Relaxed crystal structures

YPdSb (P63mc), relaxed in r2SCAN:
{"group": "P6_3mc", "cell": {"a": 4.575, "c": 7.45}, "sites": [["Y", "2a", 0, 0, 0], ["Pd", "2b", "1/3", "2/3", 0.1656], ["Sb", "2b", "1/3", "2/3", 0.7734]]}

YAgGe (P63mc), relaxed in r2SCAN:
{"group": "P6_3mc", "cell": {"a": 4.466, "c": 7.318}, "sites": [["Y", "2a", 0, 0, 0], ["Ag", "2b", "1/3", "2/3", 0.2144], ["Ge", "2b", "1/3", "2/3", 0.7957]]}

YZnPb (P63mc), relaxed in r2SCAN:
{"group": "P6_3mc", "cell": {"a": 4.748, "c": 7.233}, "sites": [["Y", "2a", 0, 0, 0], ["Zn", "2b", "1/3", "2/3", 0.2342], ["Pb", "2b", "1/3", "2/3", 0.7535]]}

YCdPb (P63mc), relaxed in r2SCAN:
{"group": "P6_3mc", "cell": {"a": 5.07, "c": 7.037}, "sites": [["Y", "2a", 0, 0, 0], ["Cd", "2b", "1/3", "2/3", 0.2292], ["Pb", "2b", "1/3", "2/3", 0.7596]]}

LiYPb (P63mc), relaxed in r2SCAN:
{"group": "P6_3mc", "cell": {"a": 4.719, "c": 7.431}, "sites": [["Y", "2a", 0, 0, 0], ["Li", "2b", "1/3", "2/3", 0.2268], ["Pb", "2b", "1/3", "2/3", 0.7633]]}

YMgTl (P63mc), relaxed in r2SCAN:
{"group": "P6_3mc", "cell": {"a": 4.867, "c": 7.388}, "sites": [["Y", "2a", 0, 0, 0], ["Mg", "2b", "1/3", "2/3", 0.2276], ["Tl", "2b", "1/3", "2/3", 0.783]]}
